Relaxed structures: Fm-3m K2Se(111) on P-3m1 TiS2(0001)

3 cells of K2Se(111) on 7 of TiS2(0001), with [1-21] along [5-4-10]; the film is strained by −3.5% and −3.5% in the plane and +3.3% along its normal. The learned potential PET-MAD placed the film on the substrate, for up to three pairs of terminations. DFT then relaxed up to 6 Å on each side of the interface, with the rest of the substrate held and the rest of the film rigid, and the same atoms of each slab alone.

The interface (30 K, 56 S, 15 Se and 28 Ti atoms), relaxed in r2SCAN+rVV10:
129
Lattice="-1.7061 8.8651 0 -6.8243 -5.9101 0 0 0 57.6" pbc="T T F"
S -6.826 -1.976 6.995
S -3.414 -1.976 6.995
S -5.12 0.979 6.995
S -1.708 0.979 6.995
S -6.826 3.934 6.995
S -3.414 3.934 6.995
S -1.708 6.889 6.995
Ti -5.123 -2.968 8.407
Ti -6.829 -0.013 8.407
Ti -3.417 -0.013 8.407
Ti -5.123 2.942 8.407
Ti -1.711 2.942 8.407
Ti -3.417 5.897 8.407
Ti -1.711 8.852 8.407
S -6.826 -3.945 9.811
S -5.12 -0.99 9.811
S -1.708 -0.99 9.811
S -6.826 1.965 9.811
S -3.414 1.965 9.811
S -5.12 4.92 9.811
S -1.708 4.92 9.811
S -6.824 -1.97 12.721
S -3.412 -1.97 12.721
S -5.118 0.985 12.721
S -1.706 0.985 12.721
S -6.824 3.94 12.721
S -3.412 3.94 12.721
S -1.706 6.895 12.721
Ti -5.118 -2.955 14.128
Ti -6.824 0 14.128
Ti -3.412 0 14.128
Ti 0 0 14.128
Ti -5.118 2.955 14.128
Ti -1.706 2.955 14.128
Ti -3.412 5.91 14.128
S -6.824 -3.94 15.534
S -5.118 -0.985 15.534
S -1.706 -0.985 15.534
S -6.824 1.97 15.534
S -3.412 1.97 15.534
S -5.118 4.925 15.534
S -1.706 4.925 15.534
S -6.824 -1.97 18.445
S -3.412 -1.97 18.445
S -5.118 0.985 18.445
S -1.706 0.985 18.445
S -6.824 3.94 18.445
S -3.412 3.94 18.445
S -1.706 6.895 18.445
Ti -5.118 -2.955 19.852
Ti -6.824 0 19.852
Ti -3.412 0 19.852
Ti 0 0 19.852
Ti -5.118 2.955 19.852
Ti -1.706 2.955 19.852
Ti -3.412 5.91 19.852
S -6.824 -3.94 21.258
S -5.118 -0.985 21.258
S -1.706 -0.985 21.258
S -6.824 1.97 21.258
S -3.412 1.97 21.258
S -5.118 4.925 21.258
S -1.706 4.925 21.258
S -6.82 -1.941 24.169
S -3.402 -1.947 24.175
S -5.116 1.004 24.185
S -1.713 0.997 24.164
S -6.811 3.956 24.167
S -3.419 3.963 24.174
S -1.703 6.901 24.173
Ti -6.822 -5.908 25.535
Ti -5.104 -2.939 25.546
Ti -1.707 2.972 25.538
Ti -6.812 0.013 25.587
Ti -3.415 0.016 25.583
Ti -5.117 2.96 25.584
Ti -3.407 5.92 25.573
S -6.82 -3.934 26.936
S -5.111 -0.988 27.008
S -1.692 -0.964 26.997
S -6.834 1.987 27
S -3.392 1.99 26.999
S -5.121 4.938 27.007
S -1.697 4.923 27.004
K -5.08 1.093 29.679
K -3.375 6.019 29.703
K -6.776 -3.793 29.968
Se -4.496 -1.832 31.24
Se -7.913 2.087 31.226
Se -2.814 3.083 31.233
K -7.354 -0.841 32.33
K -2.236 0.12 32.321
K -5.63 4.062 32.326
K -4.499 -1.83 34.528
K -7.912 2.111 34.524
K -2.793 3.092 34.527
Se -7.343 -0.845 35.741
Se -2.225 0.14 35.741
Se -5.637 4.08 35.741
K -6.774 -3.799 36.928
K -5.068 1.126 36.928
K -3.362 6.051 36.928
K -7.342 -0.844 39.108
K -2.224 0.141 39.108
K -5.636 4.081 39.108
Se -6.774 -3.8 40.294
Se -5.068 1.125 40.294
Se -3.362 6.05 40.294
K -4.499 -1.829 41.482
K -7.912 2.111 41.482
K -2.793 3.096 41.482
K -6.773 -3.799 43.661
K -5.067 1.126 43.661
K -3.361 6.051 43.661
Se -4.499 -1.83 44.848
Se -7.912 2.11 44.848
Se -2.793 3.095 44.848
K -7.343 -0.844 46.035
K -2.225 0.141 46.035
K -5.637 4.081 46.035
K -4.505 -1.831 48.185
K -7.917 2.109 48.185
K -2.799 3.094 48.185
Se -7.351 -0.847 49.401
Se -2.233 0.138 49.401
Se -5.645 4.078 49.401
K -6.782 -3.798 50.592
K -5.076 1.127 50.592
K -3.37 6.052 50.592

The strained slab of Fm-3m K2Se(111) alone (30 K and 15 Se atoms), relaxed in r2SCAN+rVV10:
45
Lattice="-1.7061 8.8651 0 -6.8243 -5.9101 0 0 0 33.6" pbc="T T F"
K -6.784 -3.796 6.521
K -5.077 1.131 6.505
K -3.372 6.057 6.506
Se -4.507 -1.827 7.71
Se -7.92 2.11 7.71
Se -2.804 3.098 7.708
K -7.351 -0.845 8.922
K -2.231 0.144 8.921
K -5.645 4.082 8.921
K -4.497 -1.821 11.073
K -7.91 2.117 11.073
K -2.792 3.104 11.074
Se -7.342 -0.839 12.244
Se -2.224 0.146 12.244
Se -5.636 4.086 12.244
K -6.773 -3.792 13.431
K -5.067 1.133 13.431
K -3.361 6.058 13.431
K -7.341 -0.837 15.61
K -2.223 0.148 15.61
K -5.635 4.088 15.61
Se -6.773 -3.794 16.797
Se -5.067 1.131 16.797
Se -3.361 6.056 16.797
K -4.498 -1.822 17.985
K -7.911 2.118 17.985
K -2.792 3.103 17.985
K -6.772 -3.792 20.164
K -5.066 1.133 20.164
K -3.36 6.058 20.164
Se -4.499 -1.824 21.351
Se -7.911 2.116 21.351
Se -2.792 3.101 21.351
K -7.342 -0.837 22.538
K -2.224 0.148 22.538
K -5.636 4.088 22.538
K -4.504 -1.825 24.688
K -7.916 2.115 24.688
K -2.798 3.1 24.688
Se -7.35 -0.84 25.904
Se -2.232 0.145 25.904
Se -5.644 4.085 25.904
K -6.781 -3.792 27.095
K -5.075 1.133 27.095
K -3.369 6.058 27.095
